Relaxed structures from a DFT study of N on C's site at the 30° Shockley partial in C (Fd-3m)

They can include metastable forms and reference structures, such as a clean host or a free molecule. Learned potentials proposed many of the starting structures, and made any amorphous part.

The defect in the dipole's cell (C575N, net moment 1 μB), relaxed in r2SCAN:
576
Lattice="13.4648 -12.3769 0.6472 12.7765 12.3769 -0.4994 0 0 10.0687" pbc="T T T"
C 7.856 5.92 -0.176
C 10.813 3.853 -0.057
C 16.621 4.381 -0.076
C 12.256 5.909 -0.054
C 16.611 5.912 -0.087
C 9.327 6.433 -0.11
C 18.055 6.429 -0.13
C 9.34 7.986 -0.092
C 9.402 1.783 -0.023
C 13.777 1.8 0.011
C 10.849 2.31 -0.017
C 15.213 2.32 -0.011
C 15.181 3.859 -0.045
C 12.267 4.368 -0.045
C 13.71 6.421 -0.05
C 13.718 7.961 -0.035
C 10.816 8.488 -0.042
C 15.169 8.47 -0.044
C 10.854 10.03 0.008
C 15.192 10.01 -0.008
C 12.329 10.546 0.032
C 8.116 -0.292 0.133
C 12.4 -0.262 0.084
C 9.509 0.237 0.076
C 8.142 -1.854 0.206
C 18.381 -4.358 0.309
C 6.736 -3.943 0.311
C 6.734 -2.456 0.302
C 5.28 -4.431 0.372
C 19.855 -3.828 0.381
C 19.855 -2.251 0.367
C 3.85 -1.86 0.467
C 21.377 -1.768 0.608
C 3.884 -0.282 0.559
C 2.503 0.251 0.623
C 2.628 1.815 0.742
C 25.88 -0.264 0.763
C 24.464 0.266 0.8
C 4.129 2.317 0.804
C 21.512 -0.216 0.872
C 4.161 3.864 0.864
C 21.668 2.388 0.994
C 21.682 3.912 1.008
C 5.643 4.359 0.978
C 7.121 6.447 1.045
C 20.23 1.909 1.119
C 8.607 3.844 1.139
C 18.785 4.418 1.113
C 18.781 5.934 1.107
C 6.025 -0.437 1.201
C 7.183 1.745 1.155
C 8.639 2.295 1.187
C 17.372 2.343 1.207
C 13.003 3.854 1.224
C 17.349 3.88 1.173
C 10.07 4.366 1.179
C 14.449 4.37 1.214
C 10.062 5.914 1.168
C 14.437 5.908 1.205
C 11.526 6.425 1.199
C 15.884 6.422 1.185
C 11.538 7.969 1.217
C 15.888 7.954 1.194
C 13.001 8.479 1.234
C 14.576 -0.256 1.335
C 18.892 -0.207 1.323
C 11.659 0.252 1.334
C 16.004 0.267 1.31
C 11.594 1.795 1.267
C 15.947 1.812 1.252
C 13.037 2.313 1.258
C 13.035 10.022 1.277
C 14.492 10.537 1.279
C 11.751 -10.542 1.385
C 13.207 -10.028 1.386
C 13.239 -8.485 1.429
C 14.702 -7.974 1.447
C 13.235 -3.859 1.441
C 13.201 -2.318 1.408
C 10.289 -1.815 1.418
C 14.644 -1.8 1.4
C 10.228 -0.272 1.361
C 7.346 0.203 1.351
C 10.35 -7.959 1.47
C 10.354 -6.427 1.48
C 14.713 -6.43 1.465
C 11.801 -5.913 1.46
C 16.177 -5.918 1.497
C 11.789 -4.375 1.451
C 16.169 -4.37 1.487
C 8.887 -3.882 1.496
C 17.632 -3.848 1.527
C 8.861 -2.345 1.464
C 17.6 -2.3 1.481
C 6.008 -1.909 1.55
C 19.057 -1.749 1.516
C 20.216 0.435 1.46
C 19.118 -6.451 1.62
C 7.456 -5.935 1.559
C 7.45 -4.416 1.555
C 20.596 -4.363 1.688
C 4.556 -3.917 1.656
C 4.572 -2.393 1.671
C 22.079 -3.868 1.8
C 4.736 0.213 1.794
C 22.112 -2.322 1.858
C 23.614 -1.821 1.921
C 1.784 -0.271 1.863
C 0.368 0.258 1.899
C 23.743 -0.256 2.038
C 22.36 0.275 2.099
C 4.864 1.765 2.059
C 22.391 1.855 2.195
C 6.385 2.248 2.304
C 6.384 3.824 2.287
C 20.959 4.425 2.291
C 7.857 5.919 2.341
C 19.505 2.453 2.363
C 19.502 3.941 2.354
C 7.858 4.355 2.357
C 16.621 4.383 2.442
C 16.61 5.915 2.431
C 9.328 6.431 2.408
C 18.055 6.435 2.388
C 9.341 7.983 2.426
C 18.123 0.288 2.537
C 9.394 1.782 2.497
C 13.778 1.801 2.529
C 18.096 1.851 2.462
C 10.846 2.308 2.502
C 15.212 2.321 2.507
C 10.811 3.852 2.461
C 15.181 3.861 2.473
C 12.267 4.367 2.473
C 12.256 5.91 2.464
C 13.711 6.422 2.468
C 13.72 7.963 2.482
C 10.816 8.487 2.476
C 15.174 8.473 2.473
C 10.855 10.03 2.526
C 15.204 10.015 2.508
C 13.914 -10.55 2.63
C 12.405 -0.261 2.602
C 16.729 -0.242 2.592
C 9.469 0.24 2.607
C 13.837 0.257 2.582
C 12.326 10.545 2.552
C 11.05 -10.015 2.67
C 15.386 -10.035 2.655
C 11.071 -8.475 2.708
C 15.424 -8.492 2.706
C 12.521 -7.966 2.699
C 12.529 -6.426 2.714
C 13.983 -5.914 2.719
C 9.618 -4.386 2.742
C 13.972 -4.372 2.71
C 11.058 -3.865 2.71
C 15.426 -3.857 2.723
C 11.027 -2.325 2.678
C 15.39 -2.315 2.684
C 8.119 -1.835 2.728
C 12.462 -1.805 2.655
C 16.836 -1.787 2.691
C 8.025 -0.301 2.662
C 16.899 -7.988 2.756
C 8.184 -6.436 2.794
C 16.911 -6.436 2.775
C 9.628 -5.917 2.752
C 18.383 -5.924 2.842
C 18.382 -4.36 2.826
C 6.716 -3.899 2.833
C 6.701 -2.354 2.824
C 5.276 -4.418 2.892
C 19.858 -3.832 2.895
C 19.862 -2.263 2.876
C 3.885 -1.86 2.983
C 21.399 -1.78 3.107
C 3.988 -0.302 3.066
C 2.549 0.245 3.124
C 20.272 0.433 3.183
C 25.873 -0.263 3.288
C 21.591 -0.223 3.313
C 24.459 0.266 3.322
C 2.639 1.81 3.254
C 4.134 2.309 3.317
C 4.164 3.861 3.379
C 20.256 1.908 3.537
C 21.681 2.397 3.487
C 21.688 3.916 3.518
C 5.645 4.358 3.494
C 18.785 4.42 3.634
C 18.781 5.935 3.629
C 7.121 6.447 3.563
C 7.16 1.738 3.683
C 8.632 2.289 3.707
C 17.373 2.343 3.724
C 8.603 3.841 3.658
C 13.003 3.854 3.742
C 17.35 3.88 3.693
C 10.069 4.364 3.697
C 14.449 4.37 3.732
C 10.061 5.913 3.686
C 14.437 5.907 3.723
C 11.526 6.425 3.717
C 15.884 6.421 3.703
C 11.537 7.969 3.735
C 15.887 7.952 3.714
C 18.966 -0.204 3.765
C 11.663 0.252 3.844
C 16.001 0.267 3.833
C 11.596 1.796 3.783
C 15.947 1.812 3.771
C 13.038 2.313 3.776
C 13.001 8.479 3.752
C 13.035 10.023 3.793
C 14.494 10.537 3.794
C 11.75 -10.542 3.903
C 13.206 -10.027 3.905
C 13.239 -8.484 3.947
C 13.201 -2.318 3.927
C 10.29 -1.815 3.93
C 14.643 -1.8 3.92
C 10.235 -0.27 3.869
C 14.575 -0.256 3.859
C 7.27 0.201 3.937
C 10.353 -7.956 3.985
C 14.702 -7.973 3.964
C 10.356 -6.425 3.997
C 14.713 -6.429 3.983
C 11.802 -5.912 3.978
C 16.178 -5.917 4.014
C 11.79 -4.375 3.969
C 16.171 -4.368 4.004
C 8.888 -3.882 4.007
C 13.236 -3.859 3.959
C 17.636 -3.844 4.043
C 8.863 -2.345 3.976
C 17.608 -2.293 3.994
C 19.079 -1.741 4.019
C 19.118 -6.451 4.137
C 7.456 -5.935 4.068
C 7.451 -4.416 4.063
C 20.596 -4.363 4.205
C 4.552 -3.92 4.18
C 4.561 -2.401 4.209
C 5.983 -1.906 4.161
C 22.077 -3.868 4.317
C 22.11 -2.32 4.374
C 23.606 -1.818 4.44
C 1.792 -0.272 4.372
C 4.657 0.219 4.378
C 0.371 0.258 4.408
C 5.969 -0.434 4.525
C 23.708 -0.252 4.56
C 22.292 0.288 4.602
C 4.842 1.775 4.589
C 22.367 1.852 4.706
C 6.378 2.259 4.825
C 6.381 3.828 4.805
C 20.961 4.418 4.804
C 19.531 2.379 4.858
C 19.518 3.905 4.859
C 7.857 4.357 4.875
C 7.856 5.921 4.859
C 16.611 5.912 4.949
C 9.327 6.433 4.926
C 18.056 6.429 4.907
C 9.339 7.987 4.944
C 18.201 0.297 5.035
C 9.402 1.783 5.011
C 13.778 1.8 5.047
C 18.119 1.835 4.971
C 10.849 2.31 5.018
C 15.214 2.32 5.024
C 10.813 3.853 4.978
C 15.182 3.859 4.991
C 12.267 4.368 4.991
C 16.622 4.381 4.96
C 12.256 5.91 4.981
C 13.71 6.421 4.986
C 13.718 7.961 5
C 10.814 8.489 4.994
C 15.169 8.47 4.991
C 10.851 10.033 5.043
C 15.191 10.01 5.028
C 13.915 -10.551 5.146
C 12.401 -0.262 5.121
C 16.767 -0.243 5.094
C 9.509 0.237 5.111
C 13.835 0.256 5.101
C 12.325 10.546 5.069
C 11.039 -10.019 5.186
C 15.387 -10.037 5.171
C 11.067 -8.478 5.224
C 15.424 -8.493 5.222
C 12.52 -7.967 5.216
C 12.528 -6.427 5.232
C 13.983 -5.914 5.236
C 13.973 -4.372 5.227
C 11.056 -3.864 5.228
C 15.428 -3.855 5.24
C 11.024 -2.324 5.196
C 15.395 -2.312 5.2
C 8.142 -1.854 5.241
C 12.46 -1.805 5.173
C 16.847 -1.785 5.205
C 8.116 -0.292 5.168
C 16.899 -7.989 5.272
C 8.182 -6.436 5.31
C 16.912 -6.436 5.291
C 9.627 -5.918 5.269
C 9.616 -4.386 5.259
C 18.382 -4.359 5.342
C 6.736 -3.943 5.347
C 6.734 -2.456 5.338
C 18.383 -5.924 5.358
C 5.28 -4.431 5.41
C 19.856 -3.829 5.412
C 19.86 -2.256 5.393
C 3.85 -1.86 5.503
C 21.381 -1.776 5.621
C 3.883 -0.282 5.595
C 2.502 0.25 5.659
C 25.87 -0.263 5.803
C 21.52 -0.226 5.826
C 24.445 0.267 5.837
C 2.627 1.815 5.777
C 4.128 2.317 5.839
C 4.16 3.864 5.899
C 21.671 2.388 6.011
C 21.683 3.909 6.037
C 5.643 4.36 6.013
C 20.239 0.426 6.083
C 20.247 1.889 6.1
C 18.792 4.401 6.147
C 18.784 5.925 6.144
C 7.121 6.448 6.08
C 6.025 -0.437 6.236
C 7.182 1.745 6.19
C 8.638 2.295 6.222
C 17.383 2.336 6.238
C 8.607 3.844 6.174
C 17.355 3.873 6.207
C 10.07 4.366 6.214
C 14.45 4.37 6.249
C 10.061 5.915 6.203
C 14.438 5.907 6.24
C 11.525 6.426 6.234
C 15.885 6.421 6.22
C 15.889 7.953 6.229
C 18.948 -0.211 6.344
C 16.019 0.267 6.343
C 11.595 1.795 6.302
C 15.955 1.809 6.285
C 13.038 2.313 6.293
C 13.004 3.854 6.259
C 11.536 7.97 6.252
C 12.999 8.48 6.269
C 13.032 10.023 6.312
C 14.49 10.537 6.314
C 11.743 -10.543 6.419
C 13.203 -10.029 6.422
C 13.203 -2.318 6.443
C 14.647 -1.799 6.435
C 10.228 -0.272 6.396
C 14.585 -0.256 6.37
C 7.346 0.203 6.386
C 11.66 0.251 6.369
C 13.237 -8.485 6.464
C 10.35 -7.96 6.503
C 14.701 -7.974 6.481
C 10.354 -6.428 6.514
C 14.713 -6.429 6.5
C 11.801 -5.913 6.495
C 16.178 -5.917 6.532
C 11.789 -4.375 6.486
C 16.171 -4.368 6.521
C 8.887 -3.884 6.53
C 13.236 -3.859 6.476
C 8.861 -2.346 6.499
C 17.608 -2.295 6.513
C 10.289 -1.816 6.453
C 19.072 -1.747 6.546
C 7.457 -5.939 6.594
C 7.451 -4.419 6.591
C 17.635 -3.845 6.561
C 6.008 -1.91 6.585
C 19.118 -6.45 6.655
C 20.594 -4.36 6.723
C 4.557 -3.917 6.692
C 4.572 -2.394 6.707
C 22.074 -3.862 6.836
C 4.736 0.213 6.829
C 22.103 -2.309 6.893
C 1.78 -0.271 6.899
C 0.36 0.258 6.935
C 23.6 -1.815 6.958
C 23.7 -0.252 7.082
C 22.288 0.291 7.133
C 4.864 1.765 7.094
C 22.366 1.85 7.227
C 6.385 2.248 7.338
C 6.384 3.824 7.321
C 20.959 4.412 7.325
C 19.521 2.39 7.397
C 19.513 3.904 7.387
C 7.858 4.356 7.392
C 7.856 5.921 7.376
C 9.326 6.434 7.442
C 18.058 6.429 7.423
C 9.394 1.782 7.531
C 18.111 1.835 7.495
C 10.846 2.308 7.536
C 15.218 2.318 7.54
C 10.811 3.852 7.495
C 15.184 3.858 7.507
C 12.267 4.367 7.507
C 16.625 4.378 7.475
C 12.256 5.91 7.498
C 16.613 5.911 7.465
C 13.711 6.422 7.502
C 9.337 7.989 7.461
C 13.72 7.963 7.516
C 10.813 8.49 7.511
C 15.174 8.473 7.507
C 15.204 10.015 7.542
C 12.408 -0.261 7.636
C 16.757 -0.243 7.622
C 9.469 0.239 7.641
C 13.842 0.256 7.616
C 18.174 0.289 7.576
C 13.781 1.799 7.563
C 10.847 10.034 7.562
C 12.321 10.547 7.586
C 13.909 -10.551 7.665
C 11.037 -10.019 7.706
C 15.384 -10.036 7.69
C 11.064 -8.48 7.742
C 15.423 -8.492 7.741
C 12.518 -7.968 7.734
C 12.527 -6.428 7.749
C 13.973 -4.372 7.745
C 11.057 -3.866 7.745
C 11.027 -2.326 7.712
C 15.394 -2.313 7.718
C 12.463 -1.805 7.689
C 16.844 -1.785 7.724
C 8.025 -0.301 7.696
C 16.899 -7.988 7.79
C 8.183 -6.444 7.828
C 16.912 -6.435 7.809
C 9.627 -5.922 7.786
C 13.983 -5.914 7.753
C 9.617 -4.389 7.777
C 15.428 -3.855 7.757
C 8.119 -1.836 7.762
C 18.383 -5.922 7.876
C 5.278 -4.422 7.926
C 18.382 -4.358 7.86
C 6.717 -3.901 7.867
C 19.856 -3.828 7.932
C 6.701 -2.355 7.858
C 19.858 -2.255 7.913
C 3.885 -1.859 8.017
C 21.372 -1.764 8.149
C 3.988 -0.302 8.099
C 2.549 0.246 8.157
C 25.861 -0.263 8.322
C 2.639 1.811 8.288
C 21.514 -0.203 8.386
C 24.437 0.268 8.36
C 4.134 2.309 8.351
C 4.163 3.861 8.413
C 21.666 2.376 8.537
C 5.644 4.358 8.528
N 20.241 0.431 8.64
C 20.238 1.873 8.629
C 21.677 3.903 8.558
C 7.12 6.448 8.598
C 7.16 1.738 8.717
C 8.632 2.289 8.741
C 8.603 3.841 8.692
C 17.353 3.873 8.727
C 10.069 4.364 8.73
C 18.79 4.402 8.669
C 10.061 5.914 8.719
C 18.784 5.925 8.661
C 15.884 6.42 8.736
C 15.887 7.951 8.747
C 11.596 1.795 8.816
C 15.952 1.809 8.805
C 13.039 2.313 8.809
C 17.379 2.336 8.76
C 13.004 3.854 8.775
C 14.45 4.369 8.765
C 14.437 5.907 8.756
C 11.526 6.425 8.75
C 11.537 7.969 8.768
C 13.001 8.48 8.785
C 13.035 10.023 8.825
C 14.494 10.537 8.826
C 11.739 -10.543 8.939
C 13.201 -10.028 8.94
C 10.235 -0.271 8.902
C 14.581 -0.257 8.89
C 18.958 -0.194 8.852
C 11.663 0.251 8.877
C 16.013 0.266 8.865
C 13.236 -8.485 8.982
C 10.347 -7.965 9.022
C 14.701 -7.973 8.999
C 10.352 -6.43 9.032
C 14.713 -6.429 9.017
C 11.8 -5.915 9.012
C 16.178 -5.916 9.049
C 11.788 -4.376 9.003
C 16.171 -4.366 9.039
C 8.887 -3.884 9.041
C 13.235 -3.859 8.993
C 8.863 -2.346 9.01
C 13.202 -2.318 8.96
C 17.609 -2.288 9.031
C 10.29 -1.816 8.964
C 14.645 -1.8 8.953
C 7.27 0.201 8.97
C 7.457 -5.94 9.102
C 7.451 -4.419 9.096
C 17.637 -3.842 9.078
C 19.081 -1.737 9.067
C 19.118 -6.45 9.171
C 20.594 -4.36 9.241
C 4.553 -3.921 9.213
C 4.562 -2.401 9.242
C 5.983 -1.906 9.195
C 22.073 -3.861 9.353
C 22.1 -2.307 9.415
C 1.792 -0.272 9.403
C 4.657 0.219 9.412
C 0.371 0.258 9.439
C 23.6 -1.814 9.478
C 5.969 -0.434 9.559
C 23.698 -0.252 9.609
C 4.842 1.775 9.622
C 22.275 0.291 9.674
C 22.361 1.85 9.756
C 6.381 3.828 9.839
C 20.958 4.415 9.844
C 6.378 2.259 9.859
C 19.525 2.371 9.93
C 19.515 3.902 9.909
C 7.857 4.356 9.909
C 18.111 1.835 10.019
C 16.761 -0.243 10.138
C 13.834 0.256 10.133
C 18.191 0.293 10.099
C 13.915 -10.551 10.178
C 11.036 -10.02 10.226
C 15.387 -10.037 10.204
C 11.024 -2.325 10.23
C 15.393 -2.313 10.234
C 12.46 -1.805 10.207
C 16.842 -1.786 10.242
C 11.064 -8.48 10.261
C 15.424 -8.493 10.255
C 12.518 -7.968 10.251
C 16.899 -7.989 10.306
C 8.181 -6.437 10.346
C 12.527 -6.428 10.266
C 16.912 -6.436 10.325
C 9.626 -5.92 10.303
C 13.983 -5.914 10.27
C 9.615 -4.387 10.293
C 13.972 -4.372 10.262
C 11.055 -3.865 10.262
C 15.427 -3.856 10.274
C 18.383 -5.923 10.393
